Relaxed structures from a DFT study of these cases:
- a layer of atomic N on the Si-terminated C54-TiSi2(111) surface; axes a < b < c, 4.4 N atoms/nm²
- subsurface interstitial N under the Si-terminated C54-TiSi2(111) surface; axes a < b < c
- inward diffusion of N at the Si-terminated C54-TiSi2(111) surface; axes a < b < c
- outward diffusion of N at the Si-terminated C54-TiSi2(111) surface; axes a < b < c
- the transition state for diffusion of N into the Si-terminated C54-TiSi2(111) surface; axes a < b < c

They can include metastable forms, forms that only their symmetry keeps from distorting, and reference structures, such as a clean host or a free molecule. Many lattices were held, and may come from another functional. Learned potentials proposed many of the starting structures, and made any amorphous part.

A slab (3 N, 36 Si and 18 Ti atoms), relaxed in rev-vdW-DF2 with the first 15 atoms held:
57
Lattice="7.6399 0 0 -3.5942 8.9087 0 0 0 24.4" pbc="T T F"
Si 1.923 2.756 5.5
Si -1.822 5.725 5.5
Si 2.073 8.695 5.5
Si 4.988 2.775 6.434
Si 1.243 5.744 6.434
Si -2.502 8.714 6.434
Ti 3.425 0.784 6.756
Ti -0.319 3.754 6.756
Ti 3.576 6.724 6.756
Ti 6.49 0.804 7.689
Ti 2.746 3.773 7.689
Ti -0.999 6.743 7.689
Si 1.183 1.783 8.011
Si 5.079 4.752 8.011
Si 1.334 7.722 8.011
Si 4.259 1.827 8.934
Si 0.513 4.785 8.924
Si 4.407 7.764 8.925
Si -1.097 2.869 9.201
Si 2.783 5.829 9.217
Si -0.952 8.806 9.201
Si 1.951 2.888 10.146
Si -1.817 5.81 10.13
Si 2.098 8.796 10.185
Ti 0.423 0.872 10.482
Ti 0.517 6.782 10.487
Ti 4.294 3.814 10.558
Ti 3.438 0.936 11.416
Ti -0.32 3.888 11.426
Ti 3.552 6.871 11.431
Si 5.86 1.824 11.7
Si -1.672 7.759 11.668
Si 2.025 4.85 11.756
Si 1.272 1.998 12.645
Si 5.099 4.895 12.704
Si 1.325 7.811 12.685
Si 3.873 8.873 12.874
Si 3.5 2.938 13.04
Si -0.277 5.904 12.971
N 6.307 1.244 13.504
Si 2.598 0.039 13.693
Si 2.81 6.007 13.889
Si -1.097 3.058 13.984
Ti 1.254 3.995 14.34
Ti -2.493 6.952 14.287
Ti 4.78 0.95 14.732
Ti 0.22 1.032 15.137
Ti 0.534 6.975 15.098
Ti 4.237 4.061 15.169
Si 2.858 7.799 15.614
Si -1.108 5.018 15.656
Si 2.531 2.168 15.752
Si -1.195 8.593 16.012
N 0.563 5.14 16.144
N 4.216 2.247 16.29
Si 2.282 5.44 16.411
Si 5.976 2.531 16.527

A slab (3 N, 36 Si and 18 Ti atoms), relaxed in rev-vdW-DF2 with the first 15 atoms held:
57
Lattice="7.6399 0 0 -3.5942 8.9087 0 0 0 24.4" pbc="T T F"
Si 1.923 2.756 5.5
Si -1.822 5.725 5.5
Si 2.073 8.695 5.5
Si 4.988 2.775 6.434
Si 1.243 5.744 6.434
Si -2.502 8.714 6.434
Ti 3.425 0.784 6.756
Ti -0.319 3.754 6.756
Ti 3.576 6.724 6.756
Ti 6.49 0.804 7.689
Ti 2.746 3.773 7.689
Ti -0.999 6.743 7.689
Si 1.183 1.783 8.011
Si 5.079 4.752 8.011
Si 1.334 7.722 8.011
Si 4.262 1.832 8.929
Si 0.516 4.785 8.926
Si 4.413 7.769 8.929
Si -1.099 2.859 9.213
Si 2.782 5.828 9.201
Si -0.949 8.805 9.211
Si 1.948 2.865 10.146
Si -1.804 5.83 10.148
Si 2.086 8.816 10.136
Ti 0.405 0.87 10.528
Ti 4.291 3.831 10.522
Ti 0.53 6.795 10.497
Ti 3.446 0.914 11.413
Ti -0.304 3.869 11.418
Ti 3.58 6.819 11.39
Si 2.029 4.822 11.735
Si 5.8 1.87 11.772
Si -1.71 7.803 11.762
Si 1.253 1.9 12.722
Si 5.138 4.905 12.689
Si 1.337 7.788 12.666
Si 7.152 0.007 12.779
Si 3.54 2.939 12.993
Si -0.241 5.876 12.962
Si 2.749 0.054 13.821
Si 2.836 5.921 13.796
Si -0.983 2.993 13.91
Ti 5.12 0.942 14.348
Ti 1.331 3.964 14.316
Ti -2.484 6.986 14.323
N 3.59 8.544 14.499
Ti 4.349 4.055 15.12
Ti 0.575 6.949 15.09
Ti 0.485 1.04 15.403
Si 2.847 2.004 15.539
Si -0.992 4.939 15.578
Si 2.687 8.072 16.017
N 0.693 5.085 16.076
N 4.455 2.173 16.162
Si -1.162 8.418 16.171
Si 2.425 5.431 16.301
Si 6.139 2.456 16.428
